Relaxed structures: Cc Cu2SiS3(010) on Pn-3m Cu2O(110)

2 cells of Cu2SiS3(010) on 3 of Cu2O(110), with [101] along [1-11]; the film is strained by +2.1% and −0.1% in the plane and −0.9% along its normal. The learned potential PET-MAD placed the film on the substrate, for up to three pairs of terminations. DFT then relaxed up to 6 Å on each side of the interface, with the rest of the substrate held and the rest of the film rigid, and the same atoms of each slab alone.

The interface (128 Cu, 48 O, 48 S and 16 Si atoms), relaxed in r2SCAN+rVV10:
240
Lattice="4.2398 5.996 0 -8.4796 5.996 0 0 0 57.6" pbc="T T F"
Cu -2.422 3.002 6.602
Cu 1.818 3.002 6.602
Cu -2.422 8.998 6.602
O -4.191 3.002 7.255
O 0.049 3.002 7.255
O -6.235 6.001 7.284
O -1.995 6.001 7.284
O 2.245 6.001 7.284
O -4.191 8.998 7.255
Cu -0.877 1.411 7.413
Cu -5.115 4.595 7.417
Cu -0.875 4.595 7.417
Cu -5.117 7.407 7.413
Cu -0.877 7.407 7.413
Cu -5.115 10.591 7.417
Cu -7.337 6.001 8.731
Cu -3.097 6.001 8.731
Cu 1.143 6.001 8.731
Cu -3.316 2.997 8.918
Cu 0.923 2.997 8.918
Cu -3.316 8.993 8.918
O -8.429 6.001 10.231
O -4.189 6.001 10.231
O 0.05 6.001 10.231
Cu -1 1.518 10.274
O -2.087 3.004 10.298
Cu -5.236 4.486 10.269
Cu -0.996 4.486 10.269
Cu -5.24 7.514 10.274
Cu -1 7.514 10.274
O -6.327 9 10.298
O -2.087 9 10.298
Cu -5.236 10.482 10.269
Cu -3.18 2.998 11.753
Cu 1.06 2.998 11.753
Cu -7.42 5.996 11.753
Cu -3.18 5.996 11.753
Cu 1.06 5.996 11.753
Cu -3.18 8.994 11.753
Cu -1.06 1.499 13.252
O -4.24 2.998 13.252
O 0 2.998 13.252
Cu -5.3 4.497 13.252
Cu -1.06 4.497 13.252
Cu 3.18 4.497 13.252
O -6.36 5.996 13.252
O -2.12 5.996 13.252
O 2.12 5.996 13.252
Cu -5.3 7.495 13.252
Cu -1.06 7.495 13.252
O -4.24 8.994 13.252
Cu -3.18 2.998 14.751
Cu 1.06 2.998 14.751
Cu -7.42 5.996 14.751
Cu -3.18 5.996 14.751
Cu 1.06 5.996 14.751
Cu -3.18 8.994 14.751
O 0 0 16.25
Cu -1.06 1.499 16.25
O -2.12 2.998 16.25
O 2.12 2.998 16.25
Cu -5.3 4.497 16.25
Cu -1.06 4.497 16.25
Cu 3.18 4.497 16.25
O -4.24 5.996 16.25
O 0 5.996 16.25
Cu -5.3 7.495 16.25
Cu -1.06 7.495 16.25
O -2.12 8.994 16.25
Cu -3.18 2.998 17.749
Cu 1.06 2.998 17.749
Cu -7.42 5.996 17.749
Cu -3.18 5.996 17.749
Cu 1.06 5.996 17.749
Cu -3.18 8.994 17.749
Cu -1.06 1.499 19.248
O -4.24 2.998 19.248
O 0 2.998 19.248
Cu -5.3 4.497 19.248
Cu -1.06 4.497 19.248
Cu 3.18 4.497 19.248
O -6.36 5.996 19.248
O -2.12 5.996 19.248
O 2.12 5.996 19.248
Cu -5.3 7.495 19.248
Cu -1.06 7.495 19.248
O -4.24 8.994 19.248
Cu -3.18 2.998 20.747
Cu 1.06 2.998 20.747
Cu -7.42 5.996 20.747
Cu -3.18 5.996 20.747
Cu 1.06 5.996 20.747
Cu -3.18 8.994 20.747
O 0 0 22.246
Cu -1.06 1.499 22.246
O -2.12 2.998 22.246
O 2.12 2.998 22.246
Cu -5.3 4.497 22.246
Cu -1.06 4.497 22.246
Cu 3.18 4.497 22.246
O -4.24 5.996 22.246
O 0 5.996 22.246
Cu -5.3 7.495 22.246
Cu -1.06 7.495 22.246
O -2.12 8.994 22.246
Cu -3.18 2.998 23.745
Cu 1.06 2.998 23.745
Cu -7.42 5.996 23.745
Cu -3.18 5.996 23.745
Cu 1.06 5.996 23.745
Cu -3.18 8.994 23.745
Cu -1.029 4.467 25.108
O -1.984 6.024 25.119
Cu -1.131 1.395 25.166
O -0.086 2.911 25.17
O -4.233 3.088 25.229
Cu -5.33 4.561 25.238
O 2.097 5.856 25.236
O -6.337 6.093 25.211
Cu -5.189 7.569 25.193
Cu -1.006 7.565 25.188
Cu -5.203 10.399 25.277
O -3.992 8.982 25.417
Cu -3.217 6.013 26.461
Cu -7.627 6.066 26.543
Cu 1.102 2.976 26.57
Cu 0.826 5.854 26.602
Cu -3.475 2.982 26.904
Cu -3.34 9.218 27.235
Cu -1.356 7.654 27.712
O -4.463 5.845 27.766
Cu -5.38 7.418 27.831
O -0.513 5.892 27.9
O 3.863 6.126 27.893
Cu -5.394 4.13 27.964
Cu 2.941 4.547 28.019
Cu -1.71 1.388 28.077
O -6.386 8.902 28.105
Cu -1.445 4.332 28.438
O -2.62 2.915 28.481
Cu 0.757 1.59 28.708
Cu -3.251 6.611 28.971
O -2.948 9.997 28.973
Cu 0.755 5.462 29.182
S -4.597 4.332 30.531
Si -2.38 9.679 30.46
S -2.255 7.52 30.614
S -0.21 1.711 30.696
Si -0.272 3.839 30.733
S 1.803 4.479 30.804
Cu 2.088 6.703 31.053
Cu -4.241 6.432 31.201
S -3.424 10.477 32.172
S -1.39 4.492 32.41
Cu -3.568 3.836 32.48
Cu -7.746 6.705 32.509
Cu -1.421 6.713 32.559
S -5.597 7.483 32.62
S 0.717 7.538 32.638
Cu -5.481 9.752 32.669
Cu -2.555 9.833 34.183
S -0.385 1.494 34.32
Cu -0.37 3.762 34.303
Si -4.513 6.911 34.33
Si 1.825 6.926 34.307
S -4.601 4.666 34.391
S 1.773 4.654 34.392
S -2.513 7.552 34.353
S -5.655 7.662 36.075
S 0.705 7.662 36.075
Si -3.472 3.917 36.164
S -1.456 4.502 36.159
Cu -7.807 6.785 36.193
Cu -1.447 6.785 36.193
Si -5.592 9.913 36.164
S -3.576 10.498 36.159
S -4.564 4.504 37.858
S 1.796 4.504 37.858
Cu -4.614 6.774 37.93
Cu 1.745 6.774 37.93
Cu -0.374 3.775 38.029
Cu -2.494 9.771 38.029
S -0.324 1.505 38.101
S -2.444 7.501 38.101
Cu -3.567 3.787 39.766
Si -7.712 6.915 39.796
Si -1.352 6.915 39.796
S -5.695 7.5 39.8
S 0.664 7.5 39.8
Cu -5.687 9.783 39.766
S -1.415 4.663 39.885
S -3.535 10.659 39.885
S -0.355 1.666 41.559
Si -0.292 3.917 41.648
S -4.636 4.502 41.644
S 1.724 4.502 41.644
S -2.475 7.662 41.559
Si -2.412 9.913 41.648
Cu -4.627 6.785 41.677
Cu 1.733 6.785 41.677
S -1.384 4.504 43.343
S -3.504 10.5 43.343
Cu -7.794 6.774 43.414
Cu -1.435 6.774 43.414
Cu -3.554 3.775 43.513
Cu -5.674 9.771 43.513
S -5.623 7.501 43.586
S 0.736 7.501 43.586
S -0.396 1.504 45.284
Cu -0.387 3.787 45.25
Si -4.532 6.915 45.28
Si 1.828 6.915 45.28
S -2.516 7.5 45.284
Cu -2.507 9.783 45.25
S -4.595 4.663 45.369
S 1.765 4.663 45.369
Si -3.487 3.928 47.15
S -1.465 4.513 47.109
S -5.649 7.673 47.052
S 0.71 7.673 47.052
Si -5.607 9.924 47.15
S -3.585 10.508 47.109
Cu -7.807 6.803 47.206
Cu -1.447 6.803 47.206
S -4.582 4.527 48.828
S 1.778 4.527 48.828
Cu -4.657 6.833 48.988
Cu 1.703 6.833 48.988
S -0.326 1.573 49.102
Cu -0.459 3.91 49.089
S -2.446 7.569 49.102
Cu -2.579 9.906 49.089
Cu -3.124 3.549 50.206
Cu -5.244 9.545 50.206
Si -7.406 6.548 50.264
Si -1.047 6.548 50.264
S -5.686 7.473 50.939
S 0.674 7.473 50.939
S -1.374 4.666 51.05
S -3.494 10.662 51.05

The strained slab of Cc Cu2SiS3(010) alone (32 Cu, 48 S and 16 Si atoms), relaxed in r2SCAN+rVV10:
96
Lattice="4.2398 5.996 0 -8.4796 5.996 0 0 0 34.56" pbc="T T F"
S -2.486 7.585 6.941
S -0.292 1.66 6.999
S -4.627 4.378 7.091
S 1.763 4.467 7.082
Si 0.045 3.547 7.801
Cu -4.234 6.463 7.771
Cu 2.184 6.543 7.785
Si -2.103 9.438 7.808
S -1.365 4.621 8.916
Cu -7.852 6.862 8.932
Cu -1.489 7.008 8.891
S -3.516 10.528 8.912
Cu -3.524 3.825 9.03
Cu -5.708 9.766 9.015
S -5.632 7.476 9.199
S 0.75 7.522 9.202
Cu -0.399 3.78 10.797
Cu -2.507 9.774 10.81
S -0.39 1.497 10.908
Si -4.535 6.904 10.89
Si 1.829 6.909 10.893
S -2.513 7.488 10.915
S -4.578 4.649 10.97
S 1.781 4.653 10.972
Si -3.463 3.899 12.744
S -1.446 4.484 12.739
S -5.645 7.644 12.655
S 0.714 7.644 12.655
Si -5.583 9.895 12.744
S -3.566 10.48 12.739
Cu -7.797 6.766 12.773
Cu -1.438 6.766 12.773
S -4.554 4.486 14.438
S 1.805 4.486 14.438
Cu -4.605 6.756 14.51
Cu 1.755 6.756 14.51
Cu -0.365 3.757 14.609
Cu -2.485 9.753 14.609
S -0.314 1.487 14.681
S -2.434 7.483 14.681
Cu -3.558 3.769 16.346
Cu -5.678 9.764 16.346
Si -7.703 6.896 16.376
Si -1.343 6.896 16.376
S -5.686 7.482 16.38
S 0.674 7.482 16.38
S -1.405 4.645 16.465
S -3.525 10.641 16.465
S -0.346 1.648 18.139
S -2.466 7.644 18.139
Si -0.283 3.899 18.228
S -4.626 4.484 18.224
S 1.734 4.484 18.224
Si -2.403 9.895 18.228
Cu -4.618 6.766 18.257
Cu 1.742 6.766 18.257
S -1.375 4.486 19.923
S -3.495 10.482 19.923
Cu -7.785 6.756 19.994
Cu -1.425 6.756 19.994
Cu -3.545 3.757 20.093
Cu -5.665 9.753 20.093
S -5.614 7.483 20.166
S 0.746 7.483 20.166
Cu -0.378 3.769 21.831
Cu -2.498 9.764 21.831
S -0.386 1.486 21.864
S -4.585 4.645 21.949
S 1.774 4.645 21.949
Si -4.523 6.897 21.86
Si 1.837 6.896 21.86
S -2.506 7.482 21.864
S -5.64 7.655 23.632
S 0.72 7.655 23.632
Si -3.477 3.91 23.73
S -1.456 4.494 23.689
Si -5.597 9.906 23.73
S -3.576 10.49 23.689
Cu -7.798 6.785 23.786
Cu -1.438 6.785 23.786
S -4.573 4.509 25.408
S 1.787 4.509 25.408
Cu -4.647 6.815 25.568
Cu 1.712 6.815 25.568
S -0.317 1.555 25.682
Cu -0.45 3.892 25.669
S -2.437 7.551 25.682
Cu -2.57 9.888 25.669
Cu -3.114 3.531 26.786
Si -7.397 6.53 26.844
Si -1.037 6.53 26.844
Cu -5.234 9.527 26.786
S -5.677 7.455 27.519
S 0.683 7.455 27.519
S -1.364 4.648 27.63
S -3.484 10.644 27.63
